Relaxed structures: I41/amd LuPO4(100) on R-3m KHoS2(0001)

2 cells of LuPO4(100) on 6 of KHoS2(0001), with [010] along [1-100]; the film is strained by +3.3% and +1.5% in the plane and −0.7% along its normal. The learned potential PET-MAD placed the film on the substrate, for up to three pairs of terminations. DFT then relaxed up to 6 Å on each side of the interface, with the rest of the substrate held and the rest of the film rigid, and the same atoms of each slab alone.

The interface (18 Ho, 18 K, 24 Lu, 96 O, 24 P and 36 S atoms), relaxed in r2SCAN+rVV10:
216
Lattice="-5.9993 -3.4637 0 5.9993 -10.3911 0 0 0 56" pbc="T T F"
K 1.975 -10.406 6.657
K -0.024 -6.943 6.657
K -2.024 -3.479 6.657
S 0.002 -11.543 8.542
S -1.997 -8.079 8.542
S 1.994 -8.084 8.507
S -3.997 -4.615 8.542
S -0.006 -4.621 8.507
S -2.006 -1.157 8.507
Ho -0.021 -9.248 10.038
Ho 4.013 -9.231 9.996
Ho -2.02 -5.784 10.038
Ho 2.013 -5.767 9.996
Ho -4.02 -2.32 10.038
Ho 0.013 -2.304 9.996
S 2.014 -10.381 11.517
S 0.014 -6.918 11.517
S 3.984 -6.935 11.518
S -1.986 -3.454 11.517
S 1.985 -3.471 11.518
S -0.015 -0.007 11.518
K 0 -11.546 13.652
K -2 -8.082 13.652
K 2 -8.082 13.652
K -4 -4.618 13.652
K 0 -4.618 13.652
K -2 -1.155 13.652
S 0 -9.237 15.813
S 4 -9.237 15.813
S -2 -5.773 15.813
S 2 -5.773 15.813
S -4 -2.309 15.813
S 0 -2.309 15.813
Ho 2 -10.391 17.288
Ho 0 -6.927 17.288
Ho 4 -6.927 17.288
Ho -2 -3.464 17.288
Ho 2 -3.464 17.288
Ho 0 0 17.288
S 0 -11.546 18.763
S -2 -8.082 18.763
S 2 -8.082 18.763
S -4 -4.618 18.763
S 0 -4.618 18.763
S -2 -1.155 18.763
K 0 -9.237 20.924
K 4 -9.237 20.924
K -2 -5.773 20.924
K 2 -5.773 20.924
K -4 -2.309 20.924
K 0 -2.309 20.924
S -1.999 -10.379 23.09
S 1.997 -10.397 23.082
S -3.993 -6.924 23.12
S -0.029 -6.928 23.114
S -5.982 -3.473 23.09
S -2.013 -3.49 23.115
Ho 2.011 -8.066 24.544
Ho -0.019 -11.566 24.555
Ho -2.035 -8.092 24.612
Ho -4.017 -4.638 24.62
Ho 0.013 -4.613 24.604
Ho -1.977 -1.156 24.552
S 1.988 -12.683 26.043
S 0 -9.263 26.009
S 4.004 -9.237 26.043
S -0.004 -2.304 26.041
S -1.996 -5.779 26.143
S 1.991 -5.79 26.062
K 1.989 -10.351 27.822
K 0.055 -7.088 27.946
K -2.018 -3.345 27.95
O -0.755 -9.065 30.183
O 1.919 -6.92 30.182
O -3.76 -3.877 30.184
O -1.072 -1.725 30.189
O 0.159 -13.115 31.291
O 2.213 -11.899 31.26
O 1.952 -9.289 31.254
P -1.3 -8.184 31.288
O 4.004 -8.068 31.288
O -2.84 -7.923 31.293
P 2.463 -7.808 31.282
O -0.784 -6.706 31.264
O -1.047 -4.087 31.265
P -4.3 -2.986 31.284
O 1.009 -2.874 31.298
P -0.53 -2.611 31.293
Lu 0.138 -10.729 31.403
Lu 4.026 -10.458 31.401
Lu -2.855 -5.534 31.39
Lu 1.023 -5.258 31.4
O -0.83 -8.989 32.56
O 1.992 -7.007 32.557
O -3.828 -3.789 32.558
O -1.002 -1.806 32.563
O 0.453 -11.244 33.502
O 3.708 -9.943 33.501
O -2.546 -6.048 33.499
O 0.708 -4.749 33.502
O 0.392 -13.558 34.681
O 2.485 -12.334 34.69
P 0.954 -12.118 34.685
Lu -0.55 -9.501 34.687
P 3.206 -9.07 34.685
O 1.676 -8.854 34.69
O -2.608 -8.363 34.68
O 3.768 -7.63 34.682
O -0.515 -7.14 34.69
P -2.046 -6.922 34.684
Lu 1.71 -6.493 34.684
Lu -3.548 -4.306 34.683
P 0.207 -3.875 34.685
O -1.323 -3.658 34.69
O 0.769 -2.435 34.682
Lu -1.289 -1.296 34.687
O 0.449 -11.279 35.878
O 3.711 -9.91 35.878
O -2.551 -6.084 35.878
O 0.711 -4.714 35.878
O -0.791 -9.046 36.832
O 1.948 -6.95 36.832
O -3.791 -3.85 36.832
O -1.052 -1.755 36.832
O 0.167 -13.183 38.021
O 2.249 -11.963 38.019
Lu 0.201 -10.807 38.02
Lu 3.953 -10.389 38.02
O 1.907 -9.229 38.02
P -1.304 -8.203 38.019
O -2.833 -7.987 38.021
O 3.989 -8.005 38.019
P 2.461 -7.794 38.019
O -0.75 -6.767 38.019
Lu -2.799 -5.611 38.02
Lu 0.953 -5.193 38.02
O -1.093 -4.033 38.02
P -4.304 -3.007 38.019
O 0.99 -2.81 38.019
P -0.539 -2.598 38.019
O -0.788 -9.044 39.207
O 1.949 -6.95 39.207
O -3.788 -3.848 39.207
O -1.051 -1.754 39.207
O 0.448 -11.28 40.161
O 3.708 -9.912 40.161
O -2.552 -6.084 40.161
O 0.709 -4.716 40.161
O 0.407 -13.559 41.349
O 2.49 -12.335 41.348
P 0.961 -12.124 41.348
Lu -0.547 -9.523 41.349
P 3.195 -9.069 41.348
O 1.667 -8.853 41.35
O -2.593 -8.363 41.349
O 3.749 -7.633 41.348
O -0.51 -7.139 41.348
P -2.039 -6.928 41.348
Lu 1.701 -6.477 41.349
Lu -3.546 -4.327 41.349
P 0.196 -3.873 41.348
O -1.333 -3.657 41.35
O 0.749 -2.438 41.348
Lu -1.299 -1.282 41.349
O 0.449 -11.279 42.536
O 3.711 -9.91 42.536
O -2.551 -6.084 42.536
O 0.711 -4.714 42.536
O -0.791 -9.046 43.49
O 1.948 -6.95 43.49
O -3.791 -3.85 43.49
O -1.052 -1.755 43.49
O 0.181 -13.196 44.686
O 2.272 -11.975 44.695
Lu 0.216 -10.83 44.704
Lu 3.946 -10.36 44.704
O 1.882 -9.218 44.694
P -1.291 -8.215 44.69
O -2.818 -8.001 44.686
O 3.974 -7.996 44.686
P 2.447 -7.783 44.689
O -0.727 -6.78 44.695
Lu -2.784 -5.634 44.704
Lu 0.946 -5.165 44.704
O -1.118 -4.022 44.694
P -4.291 -3.019 44.69
O 0.974 -2.801 44.686
P -0.553 -2.587 44.689
O -0.797 -9.079 45.876
O 1.952 -6.919 45.875
O -3.796 -3.883 45.876
O -1.048 -1.723 45.875
O 0.505 -11.347 46.847
O 3.653 -9.852 46.847
O -2.495 -6.152 46.847
O 0.653 -4.656 46.847
Lu -0.492 -9.61 47.997
Lu 1.653 -6.393 47.997
Lu -3.491 -4.414 47.997
Lu -1.347 -1.198 47.997
P 0.968 -12.142 48.128
P 3.187 -9.057 48.128
O 1.651 -8.785 48.131
O -2.562 -8.414 48.136
O 3.718 -7.59 48.135
O -0.496 -7.217 48.134
P -2.032 -6.947 48.128
P 0.187 -3.862 48.128
O -1.348 -3.589 48.131
O -5.562 -3.218 48.136
O 0.718 -2.395 48.135
O -3.496 -2.022 48.134
O 0.451 -11.244 49.231
O 3.703 -9.954 49.232
O -2.549 -6.049 49.231
O 0.703 -4.758 49.232

The strained slab of I41/amd LuPO4(100) alone (24 Lu, 96 O and 24 P atoms), relaxed in r2SCAN+rVV10:
144
Lattice="-5.9993 -3.4637 0 5.9993 -10.3911 0 0 0 33.6" pbc="T T F"
O -0.791 -9.095 7.298
O 1.945 -6.905 7.298
O -3.791 -3.9 7.298
O -1.055 -1.71 7.298
O 0.148 -13.108 8.388
O 2.214 -11.914 8.385
O 1.939 -9.282 8.385
P -1.312 -8.192 8.395
O 4.005 -8.088 8.388
O -2.851 -7.913 8.388
P 2.465 -7.809 8.396
O -0.786 -6.718 8.385
O -1.061 -4.086 8.385
P -4.311 -2.996 8.396
O 1.005 -2.892 8.388
P -0.534 -2.613 8.396
Lu 0.148 -10.721 8.523
Lu 4.005 -10.475 8.523
Lu -2.851 -5.526 8.523
Lu 1.005 -5.279 8.523
O -0.845 -8.993 9.673
O 1.998 -7.007 9.673
O -3.844 -3.798 9.673
O -1.001 -1.811 9.673
O 0.449 -11.245 10.618
O 3.706 -9.95 10.618
O -2.55 -6.049 10.618
O 0.706 -4.754 10.618
O 0.389 -13.56 11.796
O 2.481 -12.337 11.804
P 0.951 -12.12 11.8
Lu -0.554 -9.502 11.8
P 3.204 -9.074 11.8
O 1.674 -8.858 11.804
O -2.611 -8.364 11.796
O 3.766 -7.634 11.796
O -0.518 -7.141 11.804
P -2.048 -6.924 11.8
Lu 1.709 -6.497 11.8
Lu -3.553 -4.306 11.8
P 0.204 -3.879 11.8
O -1.326 -3.662 11.804
O 0.767 -2.439 11.796
Lu -1.29 -1.301 11.8
O 0.447 -11.281 12.994
O 3.709 -9.912 12.994
O -2.553 -6.086 12.994
O 0.709 -4.716 12.994
O -0.793 -9.048 13.948
O 1.945 -6.952 13.948
O -3.793 -3.852 13.948
O -1.054 -1.757 13.948
O 0.165 -13.185 15.137
O 2.247 -11.965 15.135
Lu 0.199 -10.809 15.136
Lu 3.951 -10.391 15.136
O 1.905 -9.231 15.136
P -1.306 -8.205 15.135
O -2.835 -7.989 15.137
O 3.987 -8.007 15.135
P 2.459 -7.796 15.135
O -0.752 -6.769 15.135
Lu -2.801 -5.613 15.136
Lu 0.951 -5.195 15.136
O -1.095 -4.035 15.136
P -4.306 -3.009 15.135
O 0.988 -2.812 15.135
P -0.541 -2.6 15.135
O -0.79 -9.046 16.323
O 1.947 -6.952 16.323
O -3.79 -3.85 16.323
O -1.053 -1.756 16.323
O 0.446 -11.282 17.277
O 3.706 -9.914 17.277
O -2.554 -6.086 17.277
O 0.707 -4.718 17.277
O 0.405 -13.561 18.465
O 2.488 -12.337 18.464
P 0.959 -12.126 18.464
Lu -0.548 -9.525 18.465
P 3.193 -9.071 18.465
O 1.665 -8.855 18.466
O -2.595 -8.365 18.465
O 3.747 -7.635 18.464
O -0.512 -7.141 18.464
P -2.041 -6.93 18.464
Lu 1.699 -6.479 18.465
Lu -3.548 -4.329 18.465
P 0.194 -3.875 18.465
O -1.335 -3.659 18.466
O 0.747 -2.44 18.464
Lu -1.301 -1.284 18.465
O 0.447 -11.281 19.652
O 3.709 -9.912 19.652
O -2.553 -6.086 19.652
O 0.709 -4.716 19.652
O -0.793 -9.048 20.606
O 1.945 -6.952 20.607
O -3.793 -3.852 20.606
O -1.054 -1.757 20.607
O 0.179 -13.198 21.802
O 2.27 -11.977 21.811
Lu 0.214 -10.832 21.82
Lu 3.944 -10.362 21.82
O 1.88 -9.22 21.811
P -1.293 -8.217 21.806
O -2.82 -8.003 21.802
O 3.972 -7.998 21.802
P 2.445 -7.785 21.805
O -0.729 -6.782 21.811
Lu -2.786 -5.636 21.82
Lu 0.944 -5.167 21.82
O -1.12 -4.024 21.811
P -4.293 -3.021 21.806
O 0.972 -2.803 21.802
P -0.555 -2.589 21.805
O -0.799 -9.081 22.992
O 1.95 -6.921 22.991
O -3.798 -3.885 22.992
O -1.05 -1.725 22.991
O 0.502 -11.349 23.963
O 3.651 -9.854 23.963
O -2.497 -6.154 23.963
O 0.651 -4.658 23.963
Lu -0.494 -9.612 25.113
Lu 1.651 -6.395 25.113
Lu -3.493 -4.416 25.113
Lu -1.349 -1.2 25.113
P 0.966 -12.144 25.244
P 3.185 -9.059 25.244
O 1.649 -8.787 25.247
O -0.498 -7.219 25.25
P -2.034 -6.949 25.244
P 0.185 -3.864 25.244
O -1.35 -3.591 25.247
O -3.498 -2.024 25.25
O -2.564 -8.416 25.253
O 3.716 -7.592 25.251
O -5.564 -3.22 25.253
O 0.716 -2.397 25.251
O 0.449 -11.246 26.347
O 3.701 -9.956 26.348
O -2.551 -6.051 26.347
O 0.701 -4.761 26.348
